Relaxed structures: P3121 Se(10-10) on Cmc21 Si2N2O(110)

5 cells of Se(10-10) on 4 of Si2N2O(110), with [0001] along [001]; the film is strained by −3.2% and −3.6% in the plane and +4.6% along its normal. The learned potential PET-MAD placed the film on the substrate, for up to three pairs of terminations. DFT then relaxed up to 6 Å on each side of the interface, with the rest of the substrate held and the rest of the film rigid, and the same atoms of each slab alone.

The interface (N64O32Se90Si64), relaxed in r2SCAN+rVV10:
250
Lattice="4.8488 0 0 0 20.8696 0 0 0 53.76" pbc="T T F"
N 0.728 2.259 6.585
N 0.728 7.476 6.585
N 0.728 12.693 6.585
N 0.728 17.911 6.585
Si 2.231 2.621 7.001
Si 2.231 7.838 7.001
Si 2.231 13.056 7.001
Si 2.231 18.273 7.001
O 2.815 4.103 7.111
O 2.815 9.321 7.111
O 2.815 14.538 7.111
O 2.815 19.756 7.111
N 3.181 1.462 7.743
N 3.181 6.679 7.743
N 3.181 11.897 7.743
N 3.181 17.114 7.743
Si 0.028 1.683 7.984
Si 0.028 6.901 7.984
Si 0.028 12.118 7.984
Si 0.028 17.335 7.984
Si 2.426 0.007 8.264
Si 2.426 5.224 8.264
Si 2.426 10.442 8.264
Si 2.426 15.659 8.264
N 0.745 0.19 8.552
N 0.745 5.407 8.552
N 0.745 10.624 8.552
N 0.745 15.842 8.552
O 0.22 2.77 9.219
O 0.22 7.987 9.219
O 0.22 13.204 9.219
O 0.22 18.422 9.219
Si 4.846 4.314 9.67
N 3.168 4.71 9.728
Si 4.846 9.531 9.67
N 3.168 9.927 9.728
Si 4.846 14.749 9.67
N 3.168 15.145 9.728
Si 4.846 19.966 9.67
N 3.168 20.362 9.728
N 0.747 4.506 11.208
N 0.747 9.723 11.208
N 0.747 14.941 11.208
N 0.747 20.158 11.208
Si 2.42 4.879 11.272
Si 2.42 10.097 11.272
Si 2.42 15.314 11.272
Si 2.42 20.531 11.272
O 2.679 1.174 11.802
O 2.679 6.391 11.802
O 2.679 11.609 11.802
O 2.679 16.826 11.802
N 3.174 3.775 12.363
N 3.174 8.992 12.363
N 3.174 14.21 12.363
N 3.174 19.427 12.363
Si 4.848 4.005 12.679
Si 4.848 9.223 12.679
Si 4.848 14.44 12.679
Si 4.848 19.658 12.679
Si 2.423 2.328 12.917
Si 2.423 7.545 12.917
Si 2.423 12.763 12.917
Si 2.423 17.98 12.917
N 0.749 2.558 13.233
N 0.749 7.776 13.233
N 0.749 12.993 13.233
N 0.749 18.211 13.233
O 0.255 5.16 13.793
O 0.255 10.377 13.793
O 0.255 15.595 13.793
O 0.255 20.812 13.793
Si 4.848 1.455 14.328
Si 4.848 6.672 14.328
Si 4.848 11.89 14.328
Si 4.848 17.107 14.328
N 3.174 1.84 14.394
N 3.174 7.058 14.394
N 3.174 12.275 14.394
N 3.174 17.493 14.394
N 0.749 1.605 15.87
Si 2.423 1.991 15.935
N 0.749 6.823 15.87
Si 2.423 7.208 15.935
N 0.749 12.04 15.87
Si 2.423 12.426 15.935
N 0.749 17.257 15.87
Si 2.423 17.643 15.935
O 2.679 3.503 16.471
O 2.679 8.721 16.471
O 2.679 13.938 16.471
O 2.679 19.156 16.471
N 3.174 0.887 17.031
N 3.174 6.105 17.031
N 3.174 11.322 17.031
N 3.174 16.539 17.031
Si 4.848 1.118 17.347
Si 4.848 6.335 17.347
Si 4.848 11.553 17.347
Si 4.848 16.77 17.347
Si 2.423 4.658 17.585
Si 2.423 9.875 17.585
Si 2.423 15.093 17.585
Si 2.423 20.31 17.585
N 0.749 4.888 17.901
N 0.749 10.106 17.901
N 0.749 15.323 17.901
N 0.749 20.541 17.901
O 0.255 2.272 18.462
O 0.255 7.489 18.462
O 0.255 12.707 18.462
O 0.255 17.924 18.462
Si 4.844 3.783 18.997
Si 4.844 9.001 18.985
Si 0.002 14.214 19.009
Si 4.84 19.439 18.984
N 3.169 4.166 19.065
N 3.175 9.402 19.064
N 3.172 14.585 19.065
N 3.17 19.825 19.055
N 0.74 3.939 20.546
N 0.754 9.137 20.52
N 0.738 19.625 20.523
Si 2.419 4.326 20.609
Si 2.42 9.563 20.605
N 0.75 14.361 20.573
Si 2.434 14.753 20.613
Si 2.413 20.021 20.587
O 2.65 0.67 21.095
O 2.653 5.849 21.12
O 2.625 11.082 21.147
O 2.67 16.298 21.061
N 3.165 3.24 21.724
N 3.172 8.44 21.685
N 3.185 13.681 21.749
N 3.158 18.911 21.679
Si 4.841 3.436 22.016
Si 4.846 8.637 21.971
Si 4.833 19.115 21.974
Si 0.012 13.881 22.064
Si 2.442 17.43 22.216
Si 2.446 1.765 22.305
Si 2.455 6.974 22.288
Si 2.467 12.198 22.348
N 0.737 17.641 22.468
N 0.748 1.991 22.57
N 0.767 7.221 22.593
N 0.782 12.458 22.669
O 0.307 9.804 23.068
O 0.301 4.577 23.164
O 0.319 15.036 23.224
O 0.309 20.206 23.15
Si 4.743 0.857 23.529
Si 4.75 6.096 23.546
Si 4.735 16.57 23.484
Si 4.755 11.291 23.568
N 3.162 1.256 23.74
N 3.145 16.944 23.674
N 3.176 6.533 23.751
N 3.191 11.725 23.785
Se 2.432 8.874 24.986
Se 1.396 17.479 25.363
Se 1.233 1.12 25.564
Se 1.869 13.617 25.646
Se 0.941 6.091 25.803
Se 0.885 10.653 25.793
Se 2.432 4.19 25.886
Se 2.843 20.223 26.32
Se 4.025 9.037 26.583
Se 3.064 16.215 26.679
Se 3.462 12.558 27.029
Se 4.328 0.902 27.218
Se 4.016 5.188 27.195
Se 4.609 17.928 27.16
Se 0.285 14.158 27.409
Se 1.484 3.553 29.581
Se 1.487 7.752 29.587
Se 1.518 11.945 29.632
Se 1.523 16.255 29.631
Se 1.487 20.258 29.581
Se 3.161 14.721 30.434
Se 3.149 2.148 30.515
Se 3.143 6.335 30.524
Se 3.169 10.482 30.5
Se 3.156 18.851 30.51
Se 4.786 3.648 31.379
Se 4.786 7.822 31.379
Se 4.786 11.996 31.379
Se 4.786 16.17 31.379
Se 4.786 20.344 31.379
Se 1.528 1.56 33.512
Se 1.528 5.734 33.512
Se 1.528 9.908 33.512
Se 1.528 14.082 33.512
Se 1.528 18.256 33.512
Se 3.17 0.087 34.391
Se 3.17 4.261 34.391
Se 3.17 8.435 34.391
Se 3.17 12.609 34.391
Se 3.17 16.783 34.391
Se 4.786 1.561 35.285
Se 4.786 5.735 35.285
Se 4.786 9.909 35.285
Se 4.786 14.083 35.285
Se 4.786 18.257 35.285
Se 1.528 3.647 37.418
Se 1.528 7.821 37.418
Se 1.528 11.995 37.418
Se 1.528 16.169 37.418
Se 1.528 20.343 37.418
Se 3.17 2.174 38.297
Se 3.17 6.348 38.297
Se 3.17 10.522 38.297
Se 3.17 14.696 38.297
Se 3.17 18.87 38.297
Se 4.786 3.648 39.191
Se 4.786 7.822 39.191
Se 4.786 11.996 39.191
Se 4.786 16.17 39.191
Se 4.786 20.344 39.191
Se 1.528 1.56 41.324
Se 1.528 5.734 41.324
Se 1.528 9.908 41.324
Se 1.528 14.082 41.324
Se 1.528 18.256 41.324
Se 3.17 0.087 42.203
Se 3.17 4.261 42.203
Se 3.17 8.435 42.203
Se 3.17 12.609 42.203
Se 3.17 16.783 42.203
Se 4.808 1.541 43.093
Se 4.808 5.715 43.093
Se 4.808 9.889 43.093
Se 4.808 14.062 43.093
Se 4.808 18.236 43.093
Se 1.745 3.611 45.354
Se 1.745 7.785 45.354
Se 1.745 11.959 45.354
Se 1.745 16.133 45.354
Se 1.745 20.306 45.354
Se 3.366 2.158 46.293
Se 3.366 6.332 46.293
Se 3.366 10.506 46.293
Se 3.366 14.68 46.293
Se 3.366 18.854 46.293
Se 0.172 3.602 47.118
Se 0.172 7.776 47.118
Se 0.172 11.95 47.118
Se 0.172 16.124 47.118
Se 0.172 20.298 47.118

The strained slab of P3121 Se(10-10) alone (Se90), relaxed in r2SCAN+rVV10:
90
Lattice="4.8488 0 0 0 20.8696 0 0 0 34.56" pbc="T T F"
Se 1.271 1.52 6.523
Se 1.271 5.695 6.525
Se 1.271 9.869 6.526
Se 1.272 14.041 6.523
Se 1.27 18.217 6.526
Se 2.925 0.071 7.387
Se 2.925 4.245 7.387
Se 2.925 8.419 7.387
Se 2.926 12.592 7.387
Se 2.925 16.767 7.387
Se 4.568 1.534 8.293
Se 4.567 5.707 8.294
Se 4.567 9.882 8.295
Se 4.568 14.056 8.293
Se 4.566 18.23 8.295
Se 1.477 3.631 10.53
Se 1.477 7.805 10.53
Se 1.477 11.979 10.53
Se 1.477 16.154 10.53
Se 1.477 20.327 10.53
Se 3.12 2.164 11.428
Se 3.12 6.337 11.428
Se 3.12 10.511 11.428
Se 3.12 14.685 11.428
Se 3.12 18.859 11.428
Se 4.762 3.653 12.308
Se 4.762 7.827 12.308
Se 4.762 12.001 12.308
Se 4.762 16.175 12.308
Se 4.762 20.349 12.308
Se 1.504 1.565 14.441
Se 1.504 5.739 14.441
Se 1.504 9.913 14.441
Se 1.504 14.087 14.441
Se 1.504 18.261 14.441
Se 3.146 0.092 15.32
Se 3.146 4.266 15.32
Se 3.146 8.44 15.32
Se 3.146 12.614 15.32
Se 3.146 16.788 15.32
Se 4.762 1.566 16.214
Se 4.762 5.74 16.214
Se 4.762 9.914 16.214
Se 4.762 14.088 16.214
Se 4.762 18.262 16.214
Se 1.504 3.652 18.347
Se 1.504 7.826 18.347
Se 1.504 12 18.347
Se 1.504 16.174 18.347
Se 1.504 20.348 18.347
Se 3.146 2.179 19.226
Se 3.146 6.353 19.226
Se 3.146 10.527 19.226
Se 3.146 14.701 19.226
Se 3.146 18.875 19.226
Se 4.762 3.653 20.12
Se 4.762 7.827 20.12
Se 4.762 12.001 20.12
Se 4.762 16.175 20.12
Se 4.762 20.349 20.12
Se 1.504 1.565 22.252
Se 1.504 5.739 22.252
Se 1.504 9.913 22.252
Se 1.504 14.087 22.252
Se 1.504 18.261 22.252
Se 3.146 0.092 23.131
Se 3.146 4.266 23.131
Se 3.146 8.44 23.131
Se 3.146 12.614 23.131
Se 3.146 16.788 23.131
Se 4.784 1.546 24.021
Se 4.784 5.72 24.021
Se 4.784 9.894 24.021
Se 4.784 14.068 24.021
Se 4.784 18.241 24.021
Se 1.72 3.616 26.283
Se 1.72 7.79 26.283
Se 1.72 11.964 26.283
Se 1.72 16.138 26.283
Se 1.72 20.312 26.283
Se 3.341 2.163 27.222
Se 3.341 6.337 27.222
Se 3.341 10.511 27.222
Se 3.341 14.685 27.222
Se 3.341 18.859 27.222
Se 0.147 3.607 28.047
Se 0.147 7.781 28.047
Se 0.147 11.955 28.047
Se 0.147 16.129 28.047
Se 0.147 20.303 28.047
